Relaxed structures from a DFT study of these cases:
- perovskite SrTiO3 with 1 Ba for Sr in 8 formula units; stress-free
- perovskite BaTiO3; stress-free

They can include metastable forms, forms that only their symmetry keeps from distorting, and reference structures, such as a clean host or a free molecule. Many lattices were held, and may come from another functional. Learned potentials proposed many of the starting structures, and made any amorphous part.

A crystal, started in the perovskite structure (BaSr7Ti8O24), relaxed in PBEsol with the lattice free:
{"group": "R3", "cell": {"a": 11.044, "c": 13.534}, "sites": [["Ba", "3a", 0, 0, 0.9913], ["O", "9b", 0.0006, 0.7407, 0.9951], ["O", "9b", 0.0751, 0.907, 0.1639], ["O", "9b", 0.0759, 0.1662, 0.6614], ["O", "9b", 0.0763, 0.4087, 0.1628], ["O", "9b", 0.0871, 0.4199, 0.6628], ["O", "9b", 0.0931, 0.6667, 0.1619], ["O", "9b", 0.1655, 0.0739, 0.3297], ["O", "9b", 0.1691, 0.0921, 0.8265], ["Sr", "3a", 0, 0, 0.4895], ["Sr", "9b", 0.0003, 0.5001, 0.4892], ["Sr", "9b", 0.1663, 0.3338, 0.3227], ["Ti", "3a", 0, 0, 0.2394], ["Ti", "3a", 0, 0, 0.7373], ["Ti", "9b", 0.0016, 0.5007, 0.2378], ["Ti", "9b", 0.1675, 0.3352, 0.0719]]}

A crystal, started in the perovskite structure (BaSr7Ti8O24), relaxed in r2SCAN+rVV10 with the lattice free:
{"group": "R3m", "cell": {"a": 11.058, "c": 13.557}, "sites": [["Ba", "3a", 0, 0, 0.9917], ["O", "9b", 0.083, 0.166, 0.6607], ["O", "9b", 0.0841, 0.1683, 0.1635], ["O", "9b", 0.1657, 0.0829, 0.3291], ["O", "9b", 0.1693, 0.0846, 0.8258], ["O", "18c", 0.0002, 0.2533, 0.9949], ["O", "18c", 0.0847, 0.4178, 0.1616], ["Sr", "3a", 0, 0, 0.4906], ["Sr", "9b", 0.0001, 0.5001, 0.4903], ["Sr", "9b", 0.1668, 0.3336, 0.3238], ["Ti", "3a", 0, 0, 0.2404], ["Ti", "3a", 0, 0, 0.738], ["Ti", "9b", 0.0017, 0.5009, 0.2387], ["Ti", "9b", 0.1676, 0.3352, 0.0728]]}

A crystal, started in the perovskite structure (1 Ba, 24 O, 7 Sr and 8 Ti atoms), relaxed in LDA with the lattice free:
40
Lattice="7.7229 -0.0007 0.0002 -0.0007 7.7496 0.0018 0.0002 0.0018 7.7249" pbc="T T T"
Sr 3.836 0.05 0.07
Sr 7.696 0.05 0.07
O 1.776 2.001 0.056
O 5.917 1.99 0.056
Sr 3.835 3.925 0.069
Sr 7.695 3.912 0.069
O 2.072 5.858 0.057
O 5.62 5.867 0.057
O 3.845 1.99 1.829
O 7.707 5.844 1.834
O 1.92 0.06 1.958
O 5.771 0.059 1.966
Ti 1.912 1.995 1.995
Ti 5.752 1.994 1.994
O 1.948 3.934 1.974
O 5.745 3.933 1.963
Ti 1.91 5.85 1.995
Ti 5.753 5.851 1.997
O 7.707 2.056 2.096
O 3.845 5.892 2.126
Sr 3.835 0.05 3.932
Ba 7.7 0.053 3.927
O 2.069 2.005 3.917
O 5.623 2.015 3.917
Sr 3.834 3.939 3.933
Sr 7.696 3.926 3.935
O 1.809 5.832 3.918
O 5.883 5.821 3.918
O 7.707 2.03 5.743
O 3.845 5.86 5.71
O 1.951 0.061 5.871
O 5.74 0.06 5.864
Ti 1.91 1.995 5.877
Ti 5.755 1.995 5.878
O 1.916 3.935 5.857
O 5.777 3.935 5.868
Ti 1.912 5.852 5.878
Ti 5.752 5.852 5.876
O 3.845 2.024 6.005
O 7.707 5.873 6.006
